Relaxed structures: amorphous Ge22In17Te61

A learned potential made each cell by melting and quenching, and DFT then relaxed it at 0 K.

A cell of the glass, with its volume free (Ge23In18Te64), relaxed in r2SCAN+rVV10:
105
Lattice="15.1464 0 0 0 15.1464 0 0 0 15.1464" pbc="T T T"
Te 9.372 5.136 0.137
Te 14.779 2.97 0.384
Te 7.386 1.117 0.453
Te 8.582 9.052 0.52
Te 3.457 0.068 0.725
Ge 12.364 2.113 0.935
Te 1.664 10.966 1.043
Te 9.901 13.233 0.961
Ge 5.663 2.884 1.349
In 4.063 6.358 1.402
In 5.04 10.731 1.741
In 0.459 0.42 1.768
Ge 10.936 3.892 1.919
Ge 7.403 4.538 1.929
Te 1.294 6.927 1.958
Te 12.652 7.537 1.994
Ge 3.85 13.272 2.499
Te 12.799 0.369 2.848
Ge 1.717 9.297 3.034
Te 6.293 6.572 3.1
In 9.208 9.77 3.305
Ge 4.504 2.001 3.403
Te 12.649 5.129 3.415
Te 8.971 3.045 3.461
Te 1.431 13.426 3.627
Te 1.845 2.307 3.699
Te 7.206 11.531 4.012
Te 11.44 11.307 4.076
Te 5.481 14.832 4.074
Te 4.07 8.945 4.314
In 12.811 8.922 4.462
Te 9.342 14.735 4.468
Ge 13.946 2.137 4.635
Te 9.512 7.277 4.713
Te 0.23 10.126 5.022
Ge 2.02 0.178 5.56
Te 5.183 3.399 5.564
Te 2.304 6.535 5.644
Ge 9.203 12.393 5.854
In 8.053 4.6 5.995
Te 14.485 15.046 6.101
Te 3.764 11.06 6.159
Ge 10.289 0.744 6.546
Te 11.91 2.834 6.457
Te 0.318 4.719 6.574
Te 12.745 7.168 6.672
In 5.818 0.829 6.771
Ge 0.469 8.064 6.915
Ge 8.845 7.873 7.197
Te 6.258 7.238 7.54
Te 6.84 13.243 7.589
Te 1.798 2.653 7.797
Te 13.656 11.431 7.815
Te 8.337 1.99 7.969
In 14.119 1.868 8.337
Te 9.472 10.103 8.324
Te 2.254 12.905 8.311
Te 10.949 14.025 8.28
In 4.559 9.498 8.371
In 12.133 9.221 8.578
Te 9.858 5.93 8.663
Ge 8.517 14.629 9.088
Te 4.323 0.924 9.21
Ge 0.656 11.005 9.198
Te 1.973 8.659 9.426
Te 3.886 5.293 9.462
Ge 6.07 3.643 9.552
Ge 7.397 5.87 9.715
Te 13.929 4.491 9.797
In 5.416 13.515 10.267
In 1.716 14.845 10.402
Te 13.965 15.044 10.42
In 1.527 4.035 10.502
Te 5.803 10.627 10.607
Te 13.037 7.99 10.993
Te 10.444 3.333 11.059
Te 7.858 14.375 11.573
Te 3.024 10.744 11.693
Te 0.177 11.67 11.711
Te 11.536 12.509 11.7
Te 7.423 7.324 11.869
Ge 12.868 3.551 12.068
Te 4.233 6.762 12.149
Te 6.268 3.108 12.202
Te 2.058 1.907 12.262
Ge 10.941 6.785 12.28
Te 9.507 10.792 12.366
Te 3.377 13.485 12.387
In 14.388 1.442 12.953
Te 1.697 5.782 12.979
In 14.534 9.264 13.072
In 8.935 2.741 13.451
Ge 6.122 5.436 13.612
Te 12.652 5.458 13.934
Ge 10.716 8.874 13.94
Te 11.265 1.011 14.024
Ge 5.487 15.019 13.981
Te 6.03 12.32 14.376
In 12.151 13.081 14.419
Te 14.816 14.037 14.473
In 1.591 8.452 14.593
Te 4.512 8.456 14.641
Ge 8.502 11.603 14.755
Te 3.738 3.958 15.089
Te 12.694 10.204 15.118

A cell of the glass, with its volume free (Ge22In16Te60), relaxed in r2SCAN+rVV10:
98
Lattice="14.9292 0 0 0 14.9292 0 0 0 14.9292" pbc="T T T"
Te 2.56 1.283 0.186
Te 13.25 10.849 0.32
Te 3.363 11.873 0.277
Te 5.456 1.029 0.528
Te 14.082 0.247 0.629
In 5.847 13.141 0.583
Te 8.851 8.272 0.835
Ge 8.514 10.804 0.834
Ge 10.845 11.854 1.053
Ge 11.502 0.732 1.159
Te 8.257 0.401 1.317
Te 14.721 12.773 1.834
Te 5.315 4.65 1.998
Ge 2.908 5.627 2.006
In 6.673 7.155 2.288
Ge 8.623 3.062 2.517
Te 12.922 6.648 2.5
Te 11.353 2.876 2.8
In 13.664 9.347 2.835
Te 7.012 11.748 2.792
Te 1.559 9.819 2.923
Te 11.2 13.687 2.983
Te 1.448 3.767 3.051
Ge 2.825 7.615 3.591
Te 2.676 13.396 3.68
Ge 8.515 14.007 3.844
Te 11.173 10.242 3.863
Te 8.671 5.859 4.024
Te 3.529 1.049 4.286
Te 5.207 8.424 4.381
In 14.55 5.408 4.453
In 10.92 7.507 4.475
Te 9.476 1.99 4.879
Te 5.461 3.877 5.478
Te 13.698 0.959 5.737
Te 1.744 6.808 5.847
Te 14.721 11.719 5.918
Ge 8.381 11.934 6.007
Te 5.706 14.69 5.992
In 1.487 1.35 6.319
In 6.782 6.543 6.279
In 3.572 12.899 6.32
Te 12.898 4.459 6.442
Te 8.334 9.136 6.704
In 1.288 9.509 6.662
Te 12.431 7.26 6.823
Te 10.875 12.563 6.827
Ge 7.605 2.776 6.961
Te 3.941 10.319 7.326
Ge 11.5 10.012 7.707
Ge 4.354 3.966 7.843
Te 8.825 5.018 7.846
Te 1.778 3.654 7.953
Te 7.437 13.371 8.117
Ge 13.654 11.157 8.228
Te 1.852 14.186 8.235
Ge 13.113 0.962 8.339
Te 10.459 1.111 8.344
Te 4.9 6.377 8.7
Te 5.783 2.207 9.152
Ge 10.34 13.255 9.408
In 8.235 9.518 9.488
Te 0.489 9.596 9.487
Te 13.117 13.435 9.632
Ge 2.727 11.232 9.728
Ge 3.057 1.194 9.764
Te 6.16 11.426 9.853
Ge 13.813 2.876 10.008
Te 11.573 5.339 10.039
Ge 6.996 5.089 10.056
Te 10.786 10.33 10.276
Ge 9.867 2.504 10.619
Te 14.241 5.872 10.764
Te 4.115 9.266 11.023
Te 0.727 1.297 11.299
Te 7.687 7.476 11.363
Te 4.429 14.382 11.466
Te 8.321 0.374 11.579
Te 12.138 2.011 12.099
In 10.073 6.213 12.263
Te 3.046 5.146 12.409
In 5.99 1.614 12.512
Te 0.475 12.273 12.466
In 13.398 14.267 12.642
Te 6.214 4.374 13.065
In 1.326 3.164 13.325
Ge 13.989 6.505 13.296
In 2.461 13.929 13.417
In 4.861 10.287 13.454
Te 7.404 11.696 13.478
Te 10.851 13.15 13.539
Te 11.845 7.87 13.678
Ge 9.87 0.789 13.924
Te 8.944 4.149 13.866
Te 0.852 8.294 14.004
Ge 2.753 6.604 14.593
Te 5.125 7.75 14.664
Te 14.22 4.374 14.8

A cell of the glass, with its volume free (Ge22In18Te62), relaxed in r2SCAN+rVV10:
102
Lattice="15.0649 0 0 0 15.0649 0 0 0 15.0649" pbc="T T T"
Te 11.215 11.222 0.019
Te 1.377 4.146 0.163
Ge 9.294 0.525 0.431
Ge 4.972 10.812 0.827
In 8.63 11.894 1.11
In 2.144 13.367 1.094
Te 8.077 2.653 1.41
Te 13.789 9.487 1.436
Ge 4.29 5.305 1.467
Ge 0.41 7.423 1.774
Te 3.083 7.717 2.02
Te 13.112 2.405 2.201
Te 10.403 14.191 2.322
Ge 0.325 3.554 2.539
In 7.547 8.639 2.459
Te 6.277 12.303 2.688
Te 6.818 5.869 2.765
Te 2.446 11.232 2.89
Te 6.277 1.245 3.032
Te 10.967 5.806 3.177
In 11.901 8.408 3.343
Te 9.709 10.127 3.54
Te 2.489 14.872 3.603
In 14.861 11.02 3.72
Ge 1.868 2.319 4.026
Te 0.32 5.825 4.016
In 8.36 14.708 4.215
Te 3.847 3.979 4.275
Te 5.687 9.373 4.464
Te 14.406 13.848 4.517
Ge 5.955 6.811 5.145
In 12.763 5.361 5.206
Ge 6.668 2.908 5.261
Te 9.459 1.998 5.387
Te 13.381 9.479 5.538
Te 11.778 13.415 5.491
Te 13.129 2.48 5.789
Te 2.325 8.468 5.781
Ge 8.137 9.851 6.049
Ge 0.668 2.592 6.246
Te 8.043 12.863 6.298
In 3.476 5.997 6.357
Te 8.398 6.781 6.389
Te 3.55 12.003 6.626
Te 4.976 1.38 6.839
In 1.152 13.38 6.777
Ge 0.446 9.056 7.498
In 5.556 13.73 7.471
Te 12.322 6.469 7.728
Ge 11.873 12.259 7.811
Te 1.334 4.572 7.904
In 10.054 1.32 8.034
Te 1.224 0.853 8.139
Te 10.487 10.06 8.051
Ge 14.823 6.769 8.417
Te 6.542 9.913 8.507
Ge 13.56 0.122 8.598
Te 12.456 2.861 8.572
Te 8.09 3.373 8.672
Ge 7.206 7.389 8.687
Te 14.358 12.246 8.698
Te 4.951 6.004 8.889
Ge 8.627 11.642 9.294
Te 10.7 14.016 9.507
In 6.019 1.599 9.631
Te 1.991 9.931 9.709
Te 6.326 13.965 10.191
In 3.763 7.953 10.629
Te 3.794 3.037 10.758
Ge 8.79 4.295 11.036
Te 2.206 13.854 10.978
Te 14.82 6.402 11.084
Te 11.375 4.443 11.195
Te 8.027 6.8 11.166
Te 13.452 0.204 11.317
Te 12.691 10.57 11.511
In 0.007 9.169 11.605
Ge 10.833 8.594 11.791
Te 8.996 10.706 11.862
Te 5.332 9.811 12.014
Ge 14.797 12.948 11.972
Te 7.784 2.315 12.441
In 3.236 11.611 12.395
In 2.527 1.144 12.496
Te 14.93 2.307 12.621
Te 2.706 6.339 12.73
Ge 10.622 12.684 12.834
In 5.3 3.381 13.177
Te 11.048 1.506 13.796
Ge 11.568 4.313 13.922
Te 5.346 6.083 13.926
Te 8.154 13.829 13.904
Te 1.279 10.204 13.973
Te 9.268 5.588 14.354
Ge 3.574 8.722 14.432
Te 4.487 13.114 14.501
Te 10.631 8.323 14.561
Te 14.644 13.486 14.83
In 13.664 1.051 14.921
Te 3.763 1.779 14.945
Te 7.242 9.598 14.909
Te 14.334 6.024 14.979

A cell of the glass, with its volume free (Ge22In18Te62), relaxed in r2SCAN+rVV10:
102
Lattice="15.1348 0 0 0 15.1348 0 0 0 15.1348" pbc="T T T"
Te 12.607 3.07 0.292
Ge 5.736 3.617 0.312
Te 7.044 10.044 0.393
Te 0.662 14.918 0.547
Te 2.915 8.108 0.602
In 1.08 5.731 0.707
Ge 0.667 9.345 1.17
Te 11.321 9.915 1.311
Te 6.551 5.79 1.524
In 9.017 8.399 1.644
Te 14.963 3.325 1.76
Te 5.878 1.572 1.908
Te 14.138 7.437 1.978
Ge 3.664 11.084 2.245
Te 10.295 1.517 2.714
Te 1.016 11.367 2.744
Te 12.53 12.989 2.728
Te 11.414 5.586 2.883
Te 8.601 12.842 2.956
Te 4.039 13.736 3.163
Te 2.254 4.934 3.462
Ge 7.818 2.308 3.573
Ge 10.873 10.99 3.731
In 4.855 5.971 3.78
Ge 10.636 14.313 3.777
Ge 6.5 10.168 3.925
Ge 8.552 4.7 4.197
Ge 0.51 6.848 4.233
Ge 12.493 3.544 4.304
Te 8.448 8.367 4.368
Te 4.19 8.651 4.489
Te 0.12 14.492 4.523
In 6.441 13.607 4.686
Ge 0.366 2.04 5.129
Te 3.176 1.757 5.336
In 11.892 6.962 5.306
Ge 0.875 9.183 5.331
Ge 2.644 14.13 5.53
Te 13.209 9.459 5.672
Te 7.473 0.853 5.771
Te 14.179 5.272 5.822
Te 6.42 5.09 5.919
Te 10.254 3.558 6.176
Te 11.16 14.753 6.34
Te 6.534 11.404 6.478
Te 3.705 11.485 7.026
Ge 5.629 2.812 7.187
Ge 3.851 8.79 7.157
In 14.002 14.124 7.178
Te 10.113 6.084 7.288
Te 0.595 11.758 7.351
Te 1.567 7.612 7.482
Ge 2.615 1.678 7.906
Te 15.107 1.663 7.919
Te 9.761 10.149 7.949
In 10.37 12.798 8.343
Te 3.225 4.196 8.357
Te 5.971 8.154 8.472
In 12.377 9.313 8.456
Te 4.604 0.183 8.888
Te 7.38 3.588 9.14
Te 13.242 6.835 9.599
Te 8.121 14.049 9.59
Te 11.605 1.324 9.867
Te 12.573 13.771 9.865
In 0.677 11.089 10.029
In 6.051 5.909 10.274
Te 8.818 7.427 10.492
Ge 9.097 1.149 10.844
Te 13.156 10.683 10.817
Te 5.124 11.226 10.839
Te 1.91 8.756 10.999
Ge 5.855 1.993 11.061
Te 3.76 3.919 11.083
Ge 11.162 6.581 11.247
In 3.897 13.741 11.23
Te 1.096 13.521 11.361
Te 11.064 4.024 11.49
In 7.578 12.232 11.765
Ge 14.431 8.278 11.929
Te 14.896 1.773 11.966
Te 9.733 10.602 12.546
In 13.497 4.113 12.895
Te 5.464 7.173 12.877
Te 0.55 5.8 13.009
In 3.731 9.502 13.112
Ge 9.509 0.1 13.166
In 7.999 8.407 13.173
Te 4.436 0.453 13.255
Te 7.273 3.556 13.264
Te 11.914 7.482 13.647
In 1.945 1.592 13.809
Te 11.573 13.787 13.942
In 1.148 12.609 14.094
Te 7.459 13.827 14.078
In 13.497 0.617 14.19
Te 14.561 10.388 14.233
Te 3.309 4.053 14.498
Te 9.501 6.427 14.674
Te 3.816 11.925 14.661
Te 9.19 2.196 14.806
Ge 9.257 11.73 15.105

A cell of the glass, with its volume free (Ge22In16Te60), relaxed in r2SCAN+rVV10:
98
Lattice="14.8279 0 0 0 14.8279 0 0 0 14.8279" pbc="T T T"
Te 3.177 8.95 0.4
Te 7.436 9.984 0.433
Te 12.137 3.299 0.582
Te 3.167 4.785 0.579
Ge 9.666 4.793 0.848
Te 0.662 11.863 0.874
Te 8.462 14.278 0.878
Te 6.77 5.662 1.118
Te 14.662 6.958 1.074
Te 12.635 0.034 1.24
Te 2.297 1.182 1.251
Te 10.556 7.433 1.363
Te 4.58 13.451 1.366
Ge 8.542 2.176 1.609
Ge 0.933 3.571 1.66
Ge 13.379 12.492 2.254
Te 6.018 2.55 2.441
Te 11.152 11.067 2.467
Ge 2.569 6.545 2.618
Ge 8.088 7.954 2.578
Ge 2.176 13.568 2.843
Ge 6.004 11.586 2.917
Ge 5.362 0.223 3.335
In 9.766 13.698 3.359
In 12.299 3.232 3.477
Te 4.957 7.451 4.014
Te 9.706 1.908 4.107
Te 2.013 4.307 4.135
Te 3.611 11.131 4.117
Te 12.579 5.893 4.255
Te 14.4 1.693 4.383
Te 8.867 5.751 4.458
Te 8.327 9.92 4.533
Te 14.473 12.056 4.659
Te 7.081 13.507 4.656
Te 3.396 0.44 5.001
Te 0.765 8.24 4.995
In 11.805 10.862 5.268
Ge 0.135 5.732 5.381
Ge 6.417 5.851 5.547
In 13.363 14.424 5.829
Ge 3.314 8.7 5.85
Ge 9.171 7.942 6.005
Te 10.732 13.406 6.049
Te 5.417 3.453 6.217
Ge 4.306 12.828 6.21
In 7.981 2.11 6.65
Te 11.391 8.785 7.124
Te 2.027 11.768 7.255
Te 14.721 4.531 7.639
Te 6.41 10.864 7.728
Te 3.347 6.538 7.81
Te 7.372 6.932 7.797
Te 9.593 4.016 8.14
Te 14.576 0.414 8.266
Te 11.618 2.114 8.305
Te 7.796 14.616 8.283
Ge 5.266 4.649 8.701
In 4.916 8.699 8.653
Te 0.704 8.926 8.69
Ge 1.657 13.63 8.952
Te 13.117 10.888 9.115
Te 4.095 14.664 9.07
Te 10.85 12.718 9.411
Te 3.065 3.364 9.682
In 0.218 6.323 9.778
In 5.334 12.215 9.93
Te 7.673 3.427 10.097
Te 9.155 8.617 10.172
In 12.397 0.323 10.602
Te 12.371 6.353 10.698
Ge 1.422 10.15 10.889
In 7.987 0.589 11.01
Te 13.796 2.823 11.104
Ge 1.151 12.614 11.131
Te 4.051 9.916 11.167
In 12.633 9.042 11.263
In 9.303 11.262 11.25
Te 2.299 5.502 11.588
In 3.332 1.299 11.731
Te 5.969 6.743 11.961
Te 7.082 12.75 12.135
Ge 8.584 7.219 12.31
Te 13.692 13.14 12.277
Te 10.353 1.131 12.563
Te 9.577 4.794 12.919
Te 0.152 9.216 12.898
Te 2.964 13.375 12.852
Te 5.95 1.64 13.002
Te 0.822 2.239 13.05
Te 11.13 10.436 13.323
In 6.709 4.328 13.41
Te 13.191 5.602 13.972
Ge 1.858 6.855 14.086
Ge 9.398 8.641 14.185
Ge 10.715 13.805 14.241
In 0.458 14.479 14.393
In 5.6 7.879 14.616
